Relaxed structures: I4/m Ti5Se4(100) on Pm-3n Cr3Si(100)

3 cells of Ti5Se4(100) on 5 of Cr3Si(100), with [010] along [012]; the film is strained by +3.4% and −4.5% in the plane and −0.2% along its normal. The learned potential PET-MAD placed the film on the substrate, for up to three pairs of terminations. DFT then relaxed up to 6 Å on each side of the interface, with the rest of the substrate held and the rest of the film rigid, and the same atoms of each slab alone.

The strained slab of I4/m Ti5Se4(100) alone (36 Se and 45 Ti atoms), relaxed in r2SCAN+rVV10:
81
Lattice="4.4659 8.9318 0 -8.9318 4.4659 0 0 0 28" pbc="T T F"
Se 2.05 5.186 6.552
Se -0.927 6.675 6.552
Se -3.904 8.163 6.552
Ti -0.213 4.381 7.404
Ti -3.19 5.869 7.404
Ti -6.168 7.358 7.404
Ti 1.116 7.039 8.064
Ti -1.861 8.528 8.064
Ti -4.838 10.016 8.064
Se 0.601 2.288 8.581
Se -2.376 3.776 8.581
Se -5.353 5.265 8.581
Ti 1.799 4.682 9.191
Ti -1.179 6.17 9.191
Ti -4.156 7.659 9.191
Se 3.031 7.146 9.723
Se 0.054 8.635 9.723
Se -2.924 10.123 9.723
Ti -0.58 3.647 10.453
Ti -3.557 5.136 10.453
Ti -6.534 6.625 10.453
Ti 0.885 6.576 11.065
Ti -2.092 8.064 11.065
Ti -5.07 9.553 11.065
Se -1.667 1.474 11.355
Se -4.644 2.962 11.355
Se -7.621 4.451 11.355
Se 1.542 4.168 11.825
Se -1.436 5.657 11.825
Se -4.413 7.145 11.825
Ti 3.47 8.021 12.095
Ti 0.492 9.509 12.095
Ti -2.485 10.998 12.095
Ti 0.437 1.963 12.729
Ti -2.54 3.451 12.729
Ti -5.517 4.94 12.729
Se 1.353 7.504 13.441
Se -1.624 8.993 13.441
Se -4.602 10.481 13.441
Ti -1.92 0.964 13.997
Ti -4.897 2.453 13.997
Ti -7.875 3.942 13.997
Se -0.729 3.356 14.554
Se -3.706 4.844 14.554
Se -6.683 6.333 14.554
Ti 3.161 7.407 15.265
Ti 0.184 8.896 15.265
Ti -2.794 10.385 15.265
Ti 0.129 1.346 15.908
Ti -2.849 2.834 15.908
Ti -5.826 4.323 15.908
Se 2.056 5.194 16.123
Se -0.921 6.682 16.123
Se -3.899 8.171 16.123
Se 2.286 9.38 16.647
Se -0.691 10.868 16.647
Se -3.668 12.357 16.647
Ti -0.263 4.278 16.887
Ti -3.24 5.766 16.887
Ti -6.217 7.255 16.887
Ti 1.195 7.193 17.524
Ti -1.783 8.682 17.524
Ti -4.76 10.17 17.524
Se 0.584 2.248 18.268
Se -2.394 3.737 18.268
Se -5.371 5.226 18.268
Ti 1.804 4.691 18.756
Ti -1.173 6.18 18.756
Ti -4.15 7.668 18.756
Se 2.994 7.07 19.388
Se 0.017 8.559 19.388
Se -2.961 10.047 19.388
Ti -0.465 3.873 19.921
Ti -3.443 5.361 19.921
Ti -6.42 6.85 19.921
Ti 0.814 6.437 20.529
Ti -2.163 7.925 20.529
Ti -5.14 9.414 20.529
Se 1.552 4.187 21.461
Se -1.425 5.676 21.461
Se -4.403 7.165 21.461

The interface (90 Cr, 36 Se, 30 Si and 45 Ti atoms), relaxed in r2SCAN+rVV10:
201
Lattice="4.4659 8.9318 0 -8.9318 4.4659 0 0 0 43.2" pbc="T T F"
Cr 0.002 2.225 7.435
Cr -4.464 6.691 7.435
Cr 0.002 6.691 7.435
Cr -4.464 11.157 7.435
Cr 0.002 11.157 7.435
Si -2.232 2.236 8.32
Si -6.698 6.702 8.32
Si -2.232 6.702 8.32
Si 2.234 6.702 8.32
Si -2.232 11.168 8.32
Cr -7.916 4.468 8.385
Cr -5.481 4.468 8.384
Cr -3.45 4.468 8.385
Cr -1.015 4.468 8.384
Cr 1.016 4.468 8.385
Cr -5.481 8.934 8.384
Cr -3.45 8.934 8.385
Cr -1.015 8.934 8.384
Cr 1.016 8.934 8.385
Cr 3.451 8.934 8.384
Cr -4.466 2.234 9.441
Cr 0 2.234 9.441
Cr -4.466 6.699 9.441
Cr 0 6.699 9.441
Cr -4.466 11.165 9.441
Si -0.001 0.001 10.631
Cr -2.234 1.121 10.593
Cr -2.234 3.345 10.592
Si -4.467 4.466 10.631
Si -0.001 4.466 10.631
Cr -6.7 5.587 10.593
Cr -2.234 5.587 10.593
Cr 2.232 5.587 10.593
Cr -6.7 7.811 10.592
Cr -2.234 7.811 10.592
Cr 2.232 7.811 10.592
Si -4.467 8.932 10.631
Si -0.001 8.932 10.631
Cr -2.234 10.053 10.593
Cr -2.234 12.277 10.592
Cr 0.001 2.231 11.764
Cr -4.465 6.697 11.764
Cr 0.001 6.697 11.764
Cr -4.465 11.163 11.764
Cr 0.001 11.163 11.764
Si -2.233 2.233 12.827
Cr -7.815 4.466 12.827
Cr -5.582 4.466 12.827
Cr -3.349 4.466 12.827
Cr -1.117 4.466 12.827
Cr 1.117 4.466 12.827
Si -6.699 6.699 12.827
Si -2.233 6.699 12.827
Si 2.233 6.699 12.827
Cr -5.582 8.932 12.827
Cr -3.349 8.932 12.827
Cr -1.116 8.932 12.827
Cr 1.117 8.932 12.827
Cr 3.349 8.932 12.827
Si -2.233 11.165 12.827
Cr -4.466 2.233 13.944
Cr 0 2.233 13.944
Cr -4.466 6.699 13.944
Cr 0 6.699 13.944
Cr -4.466 11.165 13.944
Cr -6.698 5.58 15.049
Cr -6.705 7.818 15.047
Si 0 0 15.079
Cr -2.224 1.123 15.061
Cr -2.234 3.341 15.064
Si -4.465 4.46 15.07
Si -0.003 4.466 15.069
Cr -2.231 5.579 15.059
Cr 2.239 5.589 15.056
Cr -2.233 7.813 15.057
Cr 2.234 7.816 15.062
Si -4.464 8.936 15.06
Si 0.001 8.936 15.056
Cr -2.234 10.053 15.068
Cr -2.239 12.274 15.069
Cr -4.462 6.7 16.221
Cr -0.004 6.704 16.234
Cr 0.002 11.159 16.247
Cr -0.011 2.236 16.253
Cr -4.461 11.169 16.273
Si -6.706 6.694 17.24
Si -2.231 2.226 17.312
Cr -7.803 4.468 17.3
Cr -5.576 4.472 17.295
Cr -3.343 4.455 17.306
Cr -1.119 4.463 17.305
Cr 1.111 4.479 17.271
Si -2.229 6.683 17.271
Si 2.231 6.712 17.288
Cr -5.591 8.93 17.264
Cr -3.344 8.919 17.281
Cr -1.126 8.931 17.269
Cr 1.134 8.938 17.267
Cr 3.346 8.94 17.308
Si -2.223 11.17 17.315
Cr 0.007 2.263 18.503
Cr -4.452 6.682 18.464
Cr 0.007 6.652 18.468
Cr -4.467 11.175 18.477
Cr -0.017 11.169 18.52
Cr -2.198 5.5 19.433
Cr -6.694 5.601 19.422
Cr 2.201 5.555 19.388
Cr -6.636 7.772 19.353
Cr -2.256 7.785 19.418
Si 0.072 8.886 19.443
Cr -2.263 10.003 19.449
Si -0.033 0.114 19.534
Cr -2.254 3.355 19.465
Cr -6.765 3.465 19.454
Cr 2.249 7.894 19.479
Si -4.493 8.925 19.547
Cr -2.3 1.168 19.56
Si 0.042 4.397 19.601
Si -4.479 4.469 19.576
Ti -4.373 6.722 20.971
Ti -0.201 11.142 21.031
Ti -0.091 6.509 21.207
Se -1.39 8.728 21.426
Se 2.674 6.665 21.478
Se -2.783 11.265 21.514
Ti -6.697 8.683 21.552
Ti 1.214 9.016 22.087
Ti -4.683 12.859 22.095
Se -2.41 6.08 22.946
Se 0.351 4.491 23.127
Se -5.359 7.49 23.213
Ti -4.331 9.996 23.414
Ti 1.629 6.819 23.695
Ti -1.213 8.267 23.752
Se -0.118 10.692 23.971
Se 2.89 9.298 24.072
Se -3.119 12.291 24.267
Ti -0.728 5.87 24.918
Ti -3.558 7.392 24.909
Ti -6.67 8.891 24.897
Ti 0.807 8.804 25.494
Ti -2.196 10.272 25.484
Ti -5.244 11.753 25.517
Se -1.809 3.668 25.807
Se -4.747 5.17 25.789
Se -7.748 6.666 25.788
Se -4.519 9.373 26.236
Se 1.411 6.39 26.334
Se -1.502 7.903 26.349
Ti -1.128 1.304 26.519
Ti -4.106 2.759 26.475
Ti -7.058 4.298 26.546
Ti 0.318 4.176 27.17
Ti -2.659 5.665 27.17
Ti -5.636 7.153 27.17
Se 1.234 9.717 27.881
Se -1.743 11.206 27.881
Se -4.721 12.694 27.881
Ti -2.039 3.177 28.437
Ti -5.017 4.666 28.437
Ti -7.994 6.155 28.437
Se -0.848 5.569 28.994
Se -3.825 7.057 28.994
Se -6.803 8.546 28.994
Ti 3.042 9.62 29.705
Ti 0.065 11.109 29.705
Ti -2.913 12.598 29.705
Ti 0.01 3.559 30.348
Ti -2.968 5.048 30.348
Ti -5.945 6.536 30.348
Se 1.937 7.407 30.563
Se -1.04 8.895 30.563
Se -4.018 10.384 30.563
Se -2.299 2.661 31.087
Se -5.276 4.15 31.087
Se -8.253 5.638 31.087
Ti -0.382 6.491 31.327
Ti -3.359 7.979 31.327
Ti -6.336 9.468 31.327
Ti 1.076 9.406 31.964
Ti -1.902 10.895 31.964
Ti -4.879 12.383 31.964
Se 0.464 4.462 32.708
Se -2.513 5.95 32.708
Se -5.49 7.439 32.708
Ti 1.686 6.904 33.196
Ti -1.292 8.393 33.196
Ti -4.269 9.882 33.196
Se 2.875 9.283 33.828
Se -0.103 10.772 33.828
Se -3.08 12.261 33.828
Ti -0.584 6.086 34.361
Ti -3.562 7.574 34.361
Ti -6.539 9.063 34.361
Ti 0.695 8.65 34.969
Ti -2.282 10.139 34.969
Ti -5.259 11.627 34.969
Se 1.433 6.4 35.901
Se -1.544 7.889 35.901
Se -4.522 9.378 35.901
